Relaxed structures: I4/mcm KInTe2(100) on F-43m InP(111)B

2 cells of KInTe2(100) on 8 of InP(111)B, with [010] along [10-1]; the film is strained by −1.7% and −3.5% in the plane and +2.2% along its normal. The learned potential PET-MAD placed the film on the substrate, for up to three pairs of terminations. DFT then relaxed up to 6 Å on each side of the interface, with the rest of the substrate held and the rest of the film rigid, and the same atoms of each slab alone.

The interface (80 In, 24 K, 56 P and 48 Te atoms), relaxed in r2SCAN+rVV10:
208
Lattice="8.3241 0 0 0 14.4177 0 0 0 64" pbc="T T F"
P 6.245 6.01 7.073
P 2.083 13.219 7.073
In 6.247 3.839 8.641
In 4.372 7.098 8.647
In 8.122 7.091 8.648
In 2.085 11.048 8.641
In 0.21 14.307 8.647
In 3.959 14.3 8.648
P 6.247 1.202 9.23
P 2.085 8.411 9.23
In 2.088 3.614 9.532
In 6.25 10.823 9.532
P 2.087 1.191 9.822
P 4.189 4.822 9.822
P 8.31 4.817 9.821
P 6.249 8.4 9.822
P 0.026 12.03 9.822
P 4.149 12.025 9.821
In 6.242 1.203 12.011
In 2.08 8.412 12.011
In 2.081 1.203 12.347
In 0.002 4.806 12.347
In 4.161 4.806 12.348
In 6.243 8.412 12.347
In 4.164 12.015 12.347
In 8.323 12.015 12.348
P 0 2.403 13.107
P 4.162 2.403 13.107
P 2.081 6.007 13.107
P 6.243 6.007 13.107
P 0 9.612 13.107
P 4.162 9.612 13.107
P 2.081 13.216 13.107
P 6.243 13.216 13.107
In 0 2.403 15.656
In 4.162 2.403 15.656
In 2.081 6.007 15.656
In 6.243 6.007 15.656
In 0 9.612 15.656
In 4.162 9.612 15.656
In 2.081 13.216 15.656
In 6.243 13.216 15.656
P 0 0 16.505
P 4.162 0 16.505
P 2.081 3.604 16.505
P 6.243 3.604 16.505
P 0 7.209 16.505
P 4.162 7.209 16.505
P 2.081 10.813 16.505
P 6.243 10.813 16.505
In 0 0 19.054
In 4.162 0 19.054
In 2.081 3.604 19.054
In 6.243 3.604 19.054
In 0 7.209 19.054
In 4.162 7.209 19.054
In 2.081 10.813 19.054
In 6.243 10.813 19.054
P 2.081 1.202 19.904
P 6.243 1.202 19.904
P 0 4.806 19.904
P 4.162 4.806 19.904
P 2.081 8.41 19.904
P 6.243 8.41 19.904
P 0 12.015 19.904
P 4.162 12.015 19.904
In 2.081 1.202 22.452
In 6.243 1.202 22.452
In 0 4.806 22.452
In 4.162 4.806 22.452
In 2.081 8.41 22.452
In 6.243 8.41 22.452
In 0 12.015 22.452
In 4.162 12.015 22.452
P 0 2.403 23.302
P 4.162 2.403 23.302
P 2.081 6.007 23.302
P 6.243 6.007 23.302
P 0 9.612 23.302
P 4.162 9.612 23.302
P 2.081 13.216 23.302
P 6.243 13.216 23.302
In 4.206 2.393 25.842
In 8.273 2.368 25.849
In 2.086 6.045 25.836
In 6.247 5.978 25.84
In 0.035 9.595 25.847
In 4.164 9.605 25.865
In 2.097 13.179 25.865
In 6.272 13.211 25.864
P 2.061 3.597 26.6
P 4.175 0.001 26.7
P 4.166 7.2 26.717
P 8.318 7.177 26.69
P 6.278 10.796 26.675
P 0.036 14.393 26.725
P 6.251 3.616 26.786
P 2.091 10.777 26.772
In 2.393 3.219 29.036
In 8.296 6.858 29.242
In 6.498 10.824 29.212
In 4.186 0.195 29.253
In 6.813 4.059 29.329
In 3.883 7.286 29.267
In 1.862 10.585 29.343
In 0.187 14.309 29.289
P 6.433 1.429 29.849
P 6.203 8.296 29.844
P 4.256 4.778 29.866
P 2.115 1.2 30.439
P 1.856 8.205 30.439
P 0.052 12 30.429
Te 4.212 11.977 30.352
Te 6.482 0.896 32.28
Te 3.513 4.69 32.251
Te 6.543 8.411 32.302
In 4.342 10.335 33.356
K 0.855 2.779 33.545
K 0.85 10.201 33.489
In 4.193 13.356 33.521
K 0.886 6.589 33.568
K 0.771 13.603 33.584
In 5.022 2.739 33.833
In 4.999 6.603 33.851
Te 6.361 11.874 34.915
Te 6.611 4.684 35.073
Te 3.326 1.249 35.334
Te 3.347 8.195 35.299
Te 7.582 1.077 36.333
Te 2.29 4.701 36.349
Te 7.591 8.308 36.32
Te 2.297 11.905 36.353
In 0.778 2.895 37.894
K 4.943 2.894 37.899
In 0.781 6.498 37.906
K 4.943 6.499 37.903
In 0.778 10.104 37.894
K 4.943 10.103 37.899
In 0.781 13.707 37.906
K 4.943 13.707 37.903
Te 2.276 1.101 39.464
Te 7.607 4.693 39.465
Te 2.276 8.31 39.464
Te 7.607 11.902 39.465
Te 6.44 1.099 40.74
Te 3.445 4.691 40.741
Te 6.44 8.308 40.74
Te 3.445 11.9 40.741
K 0.781 2.894 42.308
In 4.943 2.894 42.31
K 0.781 6.499 42.304
In 4.94 6.499 42.299
K 0.781 10.103 42.308
In 4.943 10.103 42.31
K 0.781 13.707 42.304
In 4.94 13.708 42.299
Te 3.445 1.089 43.87
Te 6.438 4.705 43.869
Te 3.445 8.298 43.87
Te 6.438 11.914 43.869
Te 7.607 1.086 45.146
Te 2.278 4.704 45.145
Te 7.607 8.295 45.146
Te 2.278 11.912 45.145
In 0.778 2.895 46.704
K 4.943 2.894 46.709
In 0.781 6.498 46.715
K 4.943 6.499 46.713
In 0.778 10.104 46.704
K 4.943 10.103 46.709
In 0.781 13.707 46.715
K 4.943 13.707 46.713
Te 2.276 1.101 48.274
Te 7.607 4.693 48.275
Te 2.276 8.31 48.274
Te 7.607 11.902 48.275
Te 6.44 1.099 49.55
Te 3.445 4.691 49.551
Te 6.44 8.308 49.55
Te 3.445 11.9 49.551
K 0.781 2.894 51.118
In 4.943 2.894 51.12
K 0.781 6.499 51.114
In 4.94 6.499 51.109
K 0.781 10.103 51.118
In 4.943 10.103 51.12
K 0.781 13.707 51.114
In 4.94 13.708 51.109
Te 3.428 1.092 52.66
Te 6.457 4.702 52.658
Te 3.428 8.301 52.66
Te 6.457 11.911 52.658
Te 7.624 1.093 54.037
Te 2.262 4.698 54.03
Te 7.624 8.302 54.037
Te 2.262 11.907 54.03
K 4.946 2.902 55.357
K 4.94 6.5 55.354
K 4.946 10.111 55.357
K 4.94 13.708 55.354
In 0.778 2.898 55.623
In 0.78 6.495 55.621
In 0.778 10.107 55.623
In 0.78 13.704 55.621
Te 2.337 1.094 57.116
Te 7.546 4.698 57.128
Te 2.337 8.303 57.116
Te 7.546 11.907 57.128

The strained slab of I4/mcm KInTe2(100) alone (24 In, 24 K and 48 Te atoms), relaxed in r2SCAN+rVV10:
96
Lattice="8.3241 0 0 0 14.4177 0 0 0 38.4" pbc="T T F"
Te 6.573 0.801 6.59
Te 3.477 4.405 6.589
Te 6.573 8.009 6.59
Te 3.477 11.614 6.589
In 5.025 2.603 8.087
In 5.026 6.206 8.087
In 5.025 9.812 8.087
In 5.026 13.415 8.087
K 0.863 2.603 8.321
K 0.864 6.207 8.321
K 0.863 9.812 8.321
K 0.864 13.416 8.321
Te 3.542 0.8 9.687
Te 6.51 4.404 9.688
Te 3.542 8.009 9.687
Te 6.51 11.613 9.688
Te 7.668 0.796 11.048
Te 2.381 4.406 11.049
Te 7.668 8.005 11.048
Te 2.381 11.615 11.049
In 0.86 2.602 12.582
K 5.025 2.601 12.586
In 0.863 6.205 12.593
K 5.025 6.205 12.591
In 0.86 9.811 12.582
K 5.025 9.81 12.586
In 0.863 13.414 12.593
K 5.025 13.414 12.591
Te 2.358 0.807 14.152
Te 7.689 4.4 14.152
Te 2.358 8.016 14.152
Te 7.689 11.609 14.152
Te 6.522 0.806 15.428
Te 3.527 4.397 15.428
Te 6.522 8.015 15.428
Te 3.527 11.606 15.428
K 0.863 2.601 16.996
In 5.025 2.601 16.998
K 0.863 6.205 16.991
In 5.022 6.206 16.987
K 0.863 9.81 16.996
In 5.025 9.81 16.998
K 0.863 13.414 16.991
In 5.022 13.415 16.987
Te 3.527 0.795 18.557
Te 6.52 4.412 18.556
Te 3.527 8.004 18.557
Te 6.52 11.621 18.556
Te 7.689 0.793 19.834
Te 2.36 4.41 19.833
Te 7.689 8.002 19.834
Te 2.36 11.619 19.833
In 0.86 2.602 21.392
K 5.025 2.601 21.396
In 0.863 6.205 21.403
K 5.025 6.205 21.401
In 0.86 9.811 21.392
K 5.025 9.81 21.396
In 0.863 13.414 21.403
K 5.025 13.414 21.401
Te 2.358 0.807 22.962
Te 7.689 4.4 22.962
Te 2.358 8.016 22.962
Te 7.689 11.609 22.962
Te 6.522 0.806 24.238
Te 3.527 4.397 24.238
Te 6.522 8.015 24.238
Te 3.527 11.606 24.238
K 0.863 2.601 25.806
In 5.025 2.601 25.808
K 0.863 6.205 25.801
In 5.022 6.206 25.797
K 0.863 9.81 25.806
In 5.025 9.81 25.808
K 0.863 13.414 25.801
In 5.022 13.415 25.797
Te 3.51 0.798 27.347
Te 6.539 4.408 27.345
Te 3.51 8.007 27.347
Te 6.539 11.617 27.345
Te 7.707 0.799 28.724
Te 2.345 4.404 28.717
Te 7.707 8.008 28.724
Te 2.345 11.613 28.717
K 5.029 2.609 30.045
K 5.022 6.206 30.041
K 5.029 9.818 30.045
K 5.022 13.415 30.041
In 0.861 2.605 30.31
In 0.862 6.202 30.308
In 0.861 9.814 30.31
In 0.862 13.411 30.308
Te 2.42 0.801 31.803
Te 7.628 4.404 31.815
Te 2.42 8.01 31.803
Te 7.628 11.613 31.815

The interface (80 In, 24 K, 56 P and 48 Te atoms), relaxed in r2SCAN+rVV10:
208
Lattice="8.3241 0 0 0 14.4177 0 0 0 64" pbc="T T F"
In 4.173 2.575 7.629
In 2.248 5.921 7.627
In 6.102 5.916 7.628
In 0.011 9.783 7.629
In 1.94 13.124 7.628
In 6.41 13.13 7.627
P 0.015 0.289 7.744
P 1.844 3.461 7.74
P 6.506 3.456 7.743
P 4.177 7.498 7.744
P 2.344 10.665 7.743
P 6.006 10.67 7.74
P 0.013 7.205 7.812
P 4.175 14.414 7.812
In 0.009 0.018 10.332
In 2.071 3.595 10.329
In 6.266 3.595 10.332
In 4.171 7.227 10.332
In 2.104 10.803 10.332
In 6.234 10.804 10.329
In 4.172 -0.001 10.422
In 0.01 7.208 10.422
P 2.083 1.206 11.22
P 6.259 1.204 11.221
P 0.007 4.796 11.22
P 4.169 4.805 11.201
P 2.097 8.413 11.221
P 6.245 8.415 11.22
P 0.007 12.014 11.201
P 4.169 12.005 11.22
In 2.081 1.202 13.761
In 6.243 1.202 13.761
In 0 4.806 13.761
In 4.162 4.806 13.761
In 2.081 8.41 13.761
In 6.243 8.41 13.761
In 0 12.015 13.761
In 4.162 12.015 13.761
P 0 2.403 14.61
P 4.162 2.403 14.61
P 2.081 6.007 14.61
P 6.243 6.007 14.61
P 0 9.612 14.61
P 4.162 9.612 14.61
P 2.081 13.216 14.61
P 6.243 13.216 14.61
In 0 2.403 17.159
In 4.162 2.403 17.159
In 2.081 6.007 17.159
In 6.243 6.007 17.159
In 0 9.612 17.159
In 4.162 9.612 17.159
In 2.081 13.216 17.159
In 6.243 13.216 17.159
P 0 0 18.008
P 4.162 0 18.008
P 2.081 3.604 18.008
P 6.243 3.604 18.008
P 0 7.209 18.008
P 4.162 7.209 18.008
P 2.081 10.813 18.008
P 6.243 10.813 18.008
In 0 0 20.557
In 4.162 0 20.557
In 2.081 3.604 20.557
In 6.243 3.604 20.557
In 0 7.209 20.557
In 4.162 7.209 20.557
In 2.081 10.813 20.557
In 6.243 10.813 20.557
P 2.081 1.202 21.407
P 6.243 1.202 21.407
P 0 4.806 21.407
P 4.162 4.806 21.407
P 2.081 8.41 21.407
P 6.243 8.41 21.407
P 0 12.015 21.407
P 4.162 12.015 21.407
In 2.081 1.202 23.955
In 6.243 1.202 23.955
In 0 4.806 23.955
In 4.162 4.806 23.955
In 2.081 8.41 23.955
In 6.243 8.41 23.955
In 0 12.015 23.955
In 4.162 12.015 23.955
P 0.006 2.4 24.689
P 6.249 13.232 24.669
P 2.076 6 24.818
P 6.244 6.016 24.778
P 4.149 9.601 24.774
P 2.081 13.211 24.798
P 0.016 9.623 24.906
P 4.154 2.4 24.996
In 0.067 2.254 27.178
In 6.475 13.354 27.152
In 6.06 6.054 27.316
In 4.077 9.463 27.317
In 2.195 5.972 27.379
In 2.025 13.181 27.359
In 0.171 9.795 27.534
In 4.172 2.377 27.723
P 6.202 10.871 27.855
P 8.294 7.254 28.018
P 6.403 3.65 28.131
P 4.239 14.232 28.177
P 0.064 0.035 28.376
P 1.902 3.61 28.42
P 4.129 7.182 28.477
P 2.274 10.897 28.507
In 4.855 12.075 29.63
In 8.116 3.938 30.036
Te 0.21 6.864 30.472
Te 4.679 1.749 31.317
Te 4.59 9.338 31.29
Te 7.501 12.666 31.251
In 6.418 7.492 32.301
In 6.684 3.421 32.409
K 1.903 10.903 32.647
K 2.005 0.03 32.699
K 2.283 3.674 32.837
In 6.154 0.064 32.948
K 2.431 7.316 33.036
In 6.193 10.9 33.017
Te 5.231 5.444 33.785
Te 7.834 8.998 34.285
Te 7.863 1.764 34.408
Te 4.621 12.696 34.489
Te 3.673 1.869 35.613
Te 0.689 5.456 35.565
Te 0.637 12.652 35.62
Te 3.705 9.074 35.651
In 2.162 0.053 37.153
K 6.326 0.052 37.158
In 2.164 3.657 37.164
K 6.326 3.657 37.162
In 2.162 7.262 37.153
K 6.326 7.261 37.158
In 2.164 10.865 37.164
K 6.326 10.865 37.162
Te 0.667 1.851 38.724
Te 3.659 5.468 38.723
Te 0.667 9.06 38.724
Te 3.659 12.677 38.723
Te 4.829 1.849 40
Te 7.823 5.466 39.999
Te 4.829 9.058 40
Te 7.823 12.675 39.999
K 2.164 0.052 41.567
In 6.326 0.052 41.569
K 2.164 3.657 41.563
In 6.324 3.658 41.558
K 2.164 7.261 41.567
In 6.326 7.261 41.569
K 2.164 10.866 41.563
In 6.324 10.866 41.558
Te 7.822 1.863 43.128
Te 4.829 5.456 43.129
Te 7.822 9.072 43.128
Te 4.829 12.665 43.129
Te 3.661 1.862 44.404
Te 0.667 5.453 44.405
Te 3.661 9.071 44.404
Te 0.667 12.662 44.405
In 2.162 0.053 45.963
K 6.326 0.052 45.968
In 2.164 3.657 45.974
K 6.326 3.657 45.972
In 2.162 7.262 45.963
K 6.326 7.261 45.968
In 2.164 10.865 45.974
K 6.326 10.865 45.972
Te 0.667 1.851 47.534
Te 3.659 5.468 47.533
Te 0.667 9.06 47.534
Te 3.659 12.677 47.533
Te 4.829 1.849 48.81
Te 7.823 5.466 48.809
Te 4.829 9.058 48.81
Te 7.823 12.675 48.809
K 2.164 0.052 50.377
In 6.326 0.052 50.38
K 2.164 3.657 50.373
In 6.324 3.658 50.368
K 2.164 7.261 50.377
In 6.326 7.261 50.38
K 2.164 10.866 50.373
In 6.324 10.866 50.368
Te 7.84 1.86 51.917
Te 4.811 5.459 51.919
Te 7.84 9.069 51.917
Te 4.811 12.668 51.919
Te 3.646 1.856 53.289
Te 0.684 5.46 53.296
Te 3.646 9.065 53.289
Te 0.684 12.668 53.296
K 6.33 0.06 54.616
K 6.323 3.658 54.613
K 6.33 7.269 54.616
K 6.323 10.866 54.613
In 2.162 0.056 54.882
In 2.164 3.654 54.88
In 2.162 7.265 54.882
In 2.164 10.862 54.88
Te 0.605 1.856 56.387
Te 3.721 5.461 56.375
Te 0.605 9.065 56.387
Te 3.721 12.67 56.375
